Relaxed structures: Fm-3m NdN(100) on Pm-3m BaSnO3(100)

5 cells of NdN(100) on 4 of BaSnO3(100), with [031] along [010]; the film is strained by +1.4% and +1.4% in the plane and −0.6% along its normal. The learned potential PET-MAD placed the film on the substrate, for up to three pairs of terminations. DFT then relaxed up to 6 Å on each side of the interface, with the rest of the substrate held and the rest of the film rigid, and the same atoms of each slab alone.

The interface (20 Ba, 45 N, 45 Nd, 60 O and 20 Sn atoms), relaxed in r2SCAN+rVV10:
190
Lattice="8.2465 0 0 0 8.2465 0 0 0 56" pbc="T T F"
O 2.059 2.06 7.166
O 6.182 2.06 7.166
O 2.059 6.183 7.166
O 6.182 6.183 7.166
Ba 0.001 4.122 7.29
Ba 4.125 4.122 7.29
Ba 0.001 8.245 7.29
Ba 4.125 8.245 7.29
O 0 2.06 9.226
Sn 2.061 2.059 9.205
O 4.123 2.06 9.226
Sn 6.184 2.059 9.205
O 2.062 4.122 9.226
O 6.185 4.122 9.226
O 0 6.183 9.226
Sn 2.061 6.183 9.205
O 4.123 6.183 9.226
Sn 6.184 6.183 9.205
O 2.062 8.245 9.226
O 6.185 8.245 9.226
O 2.061 2.062 11.275
O 6.184 2.062 11.275
Ba 4.121 4.12 11.304
Ba 8.244 4.12 11.304
O 2.061 6.185 11.275
O 6.184 6.185 11.275
Ba 4.121 8.244 11.304
Ba 8.244 8.244 11.304
O 2.062 0 13.339
O 6.185 0 13.339
O 0 2.062 13.339
Sn 2.062 2.062 13.339
O 4.123 2.062 13.339
Sn 6.185 2.062 13.339
O 2.062 4.123 13.339
O 6.185 4.123 13.339
O 0 6.185 13.339
Sn 2.062 6.185 13.339
O 4.123 6.185 13.339
Sn 6.185 6.185 13.339
Ba 0 0 15.4
Ba 4.123 0 15.4
O 2.062 2.062 15.4
O 6.185 2.062 15.4
Ba 0 4.123 15.4
Ba 4.123 4.123 15.4
O 2.062 6.185 15.4
O 6.185 6.185 15.4
O 2.062 0 17.462
O 6.185 0 17.462
O 0 2.062 17.462
Sn 2.062 2.062 17.462
O 4.123 2.062 17.462
Sn 6.185 2.062 17.462
O 2.062 4.123 17.462
O 6.185 4.123 17.462
O 0 6.185 17.462
Sn 2.062 6.185 17.462
O 4.123 6.185 17.462
Sn 6.185 6.185 17.462
Ba 0 0 19.524
Ba 4.123 0 19.524
O 2.062 2.062 19.524
O 6.185 2.062 19.524
Ba 0 4.123 19.524
Ba 4.123 4.123 19.524
O 2.062 6.185 19.524
O 6.185 6.185 19.524
O 6.189 0.018 21.589
Sn 2.037 2.05 21.584
O 4.104 2.073 21.589
Sn 6.176 2.085 21.584
O 8.226 2.053 21.574
O 2.059 4.102 21.571
O 6.187 4.142 21.576
O 0.02 6.191 21.577
Sn 2.071 6.158 21.585
O 4.143 6.17 21.589
Sn 6.21 6.193 21.585
O 2.058 8.225 21.591
O 1.934 2.002 23.647
O 6.123 2.185 23.649
Ba 4.123 4.121 23.613
Ba 0 8.242 23.62
Ba 4.125 8.242 23.576
Ba 0 4.121 23.749
O 2.126 6.048 23.65
O 6.309 6.245 23.652
O 6.045 0.176 25.634
O 3.948 1.868 25.62
O 4.3 6.374 25.627
O 2.209 8.065 25.61
Sn 1.904 1.823 25.701
O 8.096 2.013 25.73
Sn 5.949 2.217 25.703
O 2.145 3.963 25.729
O 6.099 4.274 25.728
Sn 2.296 6.022 25.707
O 0.15 6.229 25.729
Sn 6.343 6.415 25.709
Nd 4.116 8.235 27.464
N 1.844 1.236 28.015
N 5.374 2.263 28.012
N 2.869 5.956 28.013
N 6.398 6.983 28.02
Nd 7.66 1.663 28.15
Nd 2.401 3.53 28.163
Nd 5.826 4.679 28.16
Nd 0.567 6.5 28.165
N 8.242 4.107 28.384
Nd 1.719 0.797 30.577
N 7.47 1.572 30.623
Nd 4.94 2.37 30.58
N 2.528 3.332 30.629
N 5.713 4.874 30.628
Nd 3.288 5.822 30.584
N 0.77 6.635 30.63
Nd 6.513 7.391 30.584
Nd 8.232 4.084 30.727
N 4.119 8.226 30.687
N 1.642 0.797 33.161
Nd 7.415 1.622 33.161
N 4.941 2.447 33.161
Nd 2.467 3.271 33.161
N 8.239 4.096 33.161
Nd 5.765 4.921 33.161
N 3.292 5.745 33.161
Nd 0.818 6.57 33.161
N 6.59 7.395 33.161
Nd 4.116 8.219 33.161
Nd 1.642 0.797 35.719
N 7.415 1.622 35.719
Nd 4.941 2.447 35.719
N 2.467 3.271 35.719
Nd 8.239 4.096 35.719
N 5.765 4.921 35.719
Nd 3.292 5.745 35.719
N 0.818 6.57 35.719
Nd 6.59 7.395 35.719
N 4.116 8.219 35.719
N 1.642 0.797 38.277
Nd 7.415 1.622 38.277
N 4.941 2.447 38.277
Nd 2.467 3.271 38.277
N 8.239 4.096 38.277
Nd 5.765 4.921 38.277
N 3.292 5.745 38.277
Nd 0.818 6.57 38.277
N 6.59 7.395 38.277
Nd 4.116 8.219 38.277
Nd 1.642 0.797 40.835
N 7.415 1.622 40.835
Nd 4.941 2.447 40.835
N 2.467 3.271 40.835
Nd 8.239 4.096 40.835
N 5.765 4.921 40.835
Nd 3.292 5.745 40.835
N 0.818 6.57 40.835
Nd 6.59 7.395 40.835
N 4.116 8.219 40.835
N 1.642 0.797 43.392
Nd 7.415 1.622 43.392
N 4.941 2.447 43.392
Nd 2.467 3.271 43.392
N 8.239 4.096 43.392
Nd 5.765 4.921 43.392
N 3.292 5.745 43.392
Nd 0.818 6.57 43.392
N 6.59 7.395 43.392
Nd 4.116 8.219 43.392
Nd 1.645 0.796 46.03
Nd 4.943 2.445 46.03
Nd 8.242 4.095 46.03
Nd 3.294 5.744 46.03
Nd 6.593 7.393 46.03
N 7.415 1.624 46.124
N 2.467 3.273 46.124
N 5.766 4.923 46.124
N 0.818 6.572 46.124
N 4.117 8.221 46.124
N 1.647 0.792 48.482
N 4.946 2.441 48.482
N 8.244 4.09 48.482
N 3.296 5.74 48.482
N 6.595 7.389 48.482
Nd 7.417 1.621 48.589
Nd 2.469 3.27 48.589
Nd 5.768 4.919 48.589
Nd 0.82 6.569 48.589
Nd 4.118 8.218 48.589

The strained slab of Fm-3m NdN(100) alone (45 N and 45 Nd atoms), relaxed in r2SCAN+rVV10:
90
Lattice="8.2465 0 0 0 8.2465 0 0 0 34.56" pbc="T T F"
Nd 7.412 1.593 7.117
Nd 2.464 3.241 7.117
Nd 5.763 4.891 7.117
Nd 0.815 6.54 7.117
Nd 4.113 8.19 7.117
N 1.651 0.771 7.202
N 4.949 2.421 7.202
N 0.001 4.07 7.202
N 3.3 5.72 7.202
N 6.599 7.369 7.202
N 7.415 1.595 9.543
N 2.467 3.244 9.543
N 5.766 4.893 9.543
N 0.818 6.543 9.543
N 4.117 8.192 9.543
Nd 1.641 0.767 9.596
Nd 4.939 2.416 9.595
Nd 8.238 4.066 9.595
Nd 3.29 5.715 9.595
Nd 6.589 7.364 9.595
N 1.642 0.769 12.166
Nd 7.415 1.593 12.166
N 4.941 2.418 12.166
Nd 2.467 3.243 12.166
N 8.239 4.067 12.166
Nd 5.766 4.892 12.166
N 3.292 5.717 12.166
Nd 0.818 6.541 12.166
N 6.59 7.366 12.166
Nd 4.116 8.191 12.166
Nd 1.642 0.769 14.724
N 7.415 1.593 14.724
Nd 4.941 2.418 14.724
N 2.467 3.243 14.724
Nd 8.239 4.067 14.724
N 5.766 4.892 14.724
Nd 3.292 5.717 14.724
N 0.818 6.541 14.724
Nd 6.59 7.366 14.724
N 4.116 8.191 14.724
N 1.642 0.769 17.282
Nd 7.415 1.593 17.282
N 4.941 2.418 17.282
Nd 2.467 3.243 17.282
N 8.239 4.067 17.282
Nd 5.766 4.892 17.282
N 3.292 5.717 17.282
Nd 0.818 6.541 17.282
N 6.59 7.366 17.282
Nd 4.116 8.191 17.282
Nd 1.642 0.769 19.84
N 7.415 1.593 19.84
Nd 4.941 2.418 19.84
N 2.467 3.243 19.84
Nd 8.239 4.067 19.84
N 5.766 4.892 19.84
Nd 3.292 5.717 19.84
N 0.818 6.541 19.84
Nd 6.59 7.366 19.84
N 4.116 8.191 19.84
N 1.642 0.769 22.397
Nd 7.415 1.593 22.397
N 4.941 2.418 22.397
Nd 2.467 3.243 22.397
N 8.239 4.067 22.397
Nd 5.766 4.892 22.397
N 3.292 5.717 22.397
Nd 0.818 6.541 22.397
N 6.59 7.366 22.397
Nd 4.116 8.191 22.397
Nd 1.645 0.767 25.035
Nd 4.943 2.417 25.035
Nd 8.242 4.066 25.035
Nd 3.294 5.715 25.035
Nd 6.593 7.364 25.035
N 7.415 1.595 25.129
N 2.467 3.244 25.129
N 5.766 4.894 25.129
N 0.818 6.543 25.129
N 4.117 8.192 25.129
N 1.647 0.763 27.487
N 4.946 2.413 27.487
N 8.245 4.062 27.487
N 3.297 5.711 27.487
N 6.595 7.36 27.487
Nd 7.417 1.592 27.594
Nd 2.469 3.241 27.594
Nd 5.768 4.891 27.594
Nd 0.82 6.54 27.594
Nd 4.118 8.189 27.594

The interface (20 Ba, 45 N, 45 Nd, 60 O and 20 Sn atoms), relaxed in r2SCAN+rVV10:
190
Lattice="8.2465 0 0 0 8.2465 0 0 0 56" pbc="T T F"
O 4.122 2.059 7.042
O 8.245 2.059 7.042
O 2.064 4.122 7.042
O 6.187 4.122 7.042
O 4.122 6.182 7.042
O 8.245 6.182 7.042
O 2.064 8.245 7.042
O 6.187 8.245 7.042
Sn 2.06 2.06 7.061
Sn 6.183 2.06 7.061
Sn 2.06 6.184 7.061
Sn 6.183 6.184 7.061
Ba 4.122 4.12 9.034
Ba 8.245 4.12 9.034
Ba 4.122 8.243 9.034
Ba 8.245 8.243 9.034
O 2.062 2.061 9.087
O 6.185 2.061 9.087
O 2.062 6.184 9.087
O 6.185 6.184 9.087
O 0.001 2.061 11.143
Sn 2.062 2.06 11.149
O 4.124 2.061 11.143
Sn 6.186 2.06 11.149
O 2.064 4.122 11.144
O 6.187 4.122 11.144
O 0.001 6.184 11.143
Sn 2.062 6.183 11.149
O 4.124 6.184 11.143
Sn 6.186 6.183 11.149
O 2.064 8.245 11.144
O 6.187 8.245 11.144
Ba 0 0 13.204
Ba 4.123 0 13.204
O 2.062 2.062 13.204
O 6.185 2.062 13.204
Ba 0 4.123 13.204
Ba 4.123 4.123 13.204
O 2.062 6.185 13.204
O 6.185 6.185 13.204
O 2.062 0 15.265
O 6.185 0 15.265
O 0 2.062 15.265
Sn 2.062 2.062 15.265
O 4.123 2.062 15.265
Sn 6.185 2.062 15.265
O 2.062 4.123 15.265
O 6.185 4.123 15.265
O 0 6.185 15.265
Sn 2.062 6.185 15.265
O 4.123 6.185 15.265
Sn 6.185 6.185 15.265
Ba 0 0 17.327
Ba 4.123 0 17.327
O 2.062 2.062 17.327
O 6.185 2.062 17.327
Ba 0 4.123 17.327
Ba 4.123 4.123 17.327
O 2.062 6.185 17.327
O 6.185 6.185 17.327
O 2.062 0 19.389
O 6.185 0 19.389
O 0 2.062 19.389
Sn 2.062 2.062 19.389
O 4.123 2.062 19.389
Sn 6.185 2.062 19.389
O 2.062 4.123 19.389
O 6.185 4.123 19.389
O 0 6.185 19.389
Sn 2.062 6.185 19.389
O 4.123 6.185 19.389
Sn 6.185 6.185 19.389
Ba 4.124 0 21.422
O 2.1 2.058 21.45
Ba -0.001 4.124 21.416
Ba 4.124 4.124 21.415
Ba 0 8.245 21.415
O 6.178 2.024 21.452
O 2.066 6.22 21.45
O 6.151 6.193 21.453
O 0.027 2.03 23.426
O 6.156 4.096 23.436
O 2.093 4.153 23.429
O 8.216 6.215 23.439
O 2.083 0.027 23.537
Sn 6.219 2.045 23.528
Sn 2.078 2.094 23.521
Sn 2.031 6.201 23.523
O 4.099 6.203 23.547
Sn 6.168 6.153 23.53
O 4.154 2.038 23.551
O 6.165 8.219 23.561
Ba 0.002 0.015 25.391
Ba 0.013 4.14 25.399
Ba 4.137 4.091 25.393
Ba 4.109 8.221 25.389
O 6.379 2.046 25.586
O 2.087 2.244 25.567
O 6.143 5.996 25.593
O 1.883 6.234 25.574
Nd 7.146 1.802 28.237
Nd 5.836 5.314 28.226
Nd 2.398 3.126 28.279
N 0.002 4.203 28.297
Nd 1.088 6.614 28.27
N 4.824 2.522 28.44
N 3.427 5.944 28.449
N 6.535 7.632 28.435
N 1.708 0.784 28.455
Nd 4.115 0.102 28.623
N 7.37 1.77 30.797
N 2.436 3.341 30.783
Nd 8.233 4.211 30.777
N 5.804 5.079 30.804
N 0.863 6.649 30.789
N 4.122 0.085 30.908
Nd 1.571 0.905 30.859
Nd 4.944 2.633 30.855
Nd 3.309 5.795 30.857
Nd 6.656 7.516 30.853
Nd 4.12 0.089 33.408
N 1.645 0.914 33.408
Nd 7.418 1.738 33.408
N 4.944 2.563 33.408
Nd 2.47 3.388 33.408
N 8.243 4.212 33.408
Nd 5.769 5.037 33.408
N 3.295 5.862 33.408
Nd 0.821 6.686 33.408
N 6.593 7.511 33.408
N 4.12 0.089 35.965
Nd 1.645 0.914 35.965
N 7.418 1.738 35.965
Nd 4.944 2.563 35.965
N 2.47 3.388 35.965
Nd 8.243 4.212 35.965
N 5.769 5.037 35.965
Nd 3.295 5.862 35.965
N 0.821 6.686 35.965
Nd 6.593 7.511 35.965
Nd 4.12 0.089 38.523
N 1.645 0.914 38.523
Nd 7.418 1.738 38.523
N 4.944 2.563 38.523
Nd 2.47 3.388 38.523
N 8.243 4.212 38.523
Nd 5.769 5.037 38.523
N 3.295 5.862 38.523
Nd 0.821 6.686 38.523
N 6.593 7.511 38.523
N 4.12 0.089 41.081
Nd 1.645 0.914 41.081
N 7.418 1.738 41.081
Nd 4.944 2.563 41.081
N 2.47 3.388 41.081
Nd 8.243 4.212 41.081
N 5.769 5.037 41.081
Nd 3.295 5.862 41.081
N 0.821 6.686 41.081
Nd 6.593 7.511 41.081
Nd 4.12 0.089 43.639
N 1.645 0.914 43.639
Nd 7.418 1.738 43.639
N 4.944 2.563 43.639
Nd 2.47 3.388 43.639
N 8.243 4.212 43.639
Nd 5.769 5.037 43.639
N 3.295 5.862 43.639
Nd 0.821 6.686 43.639
N 6.593 7.511 43.639
Nd 1.648 0.912 46.276
Nd 4.947 2.562 46.276
Nd 8.245 4.211 46.276
Nd 3.297 5.86 46.276
Nd 6.596 7.51 46.276
N 4.12 0.091 46.371
N 7.418 1.74 46.371
N 2.47 3.389 46.371
N 5.769 5.039 46.371
N 0.821 6.688 46.371
N 1.651 0.908 48.729
N 4.949 2.558 48.729
N 0.001 4.207 48.729
N 3.3 5.856 48.729
N 6.598 7.505 48.729
Nd 4.122 0.087 48.835
Nd 7.42 1.737 48.835
Nd 2.472 3.386 48.835
Nd 5.771 5.035 48.835
Nd 0.823 6.685 48.835
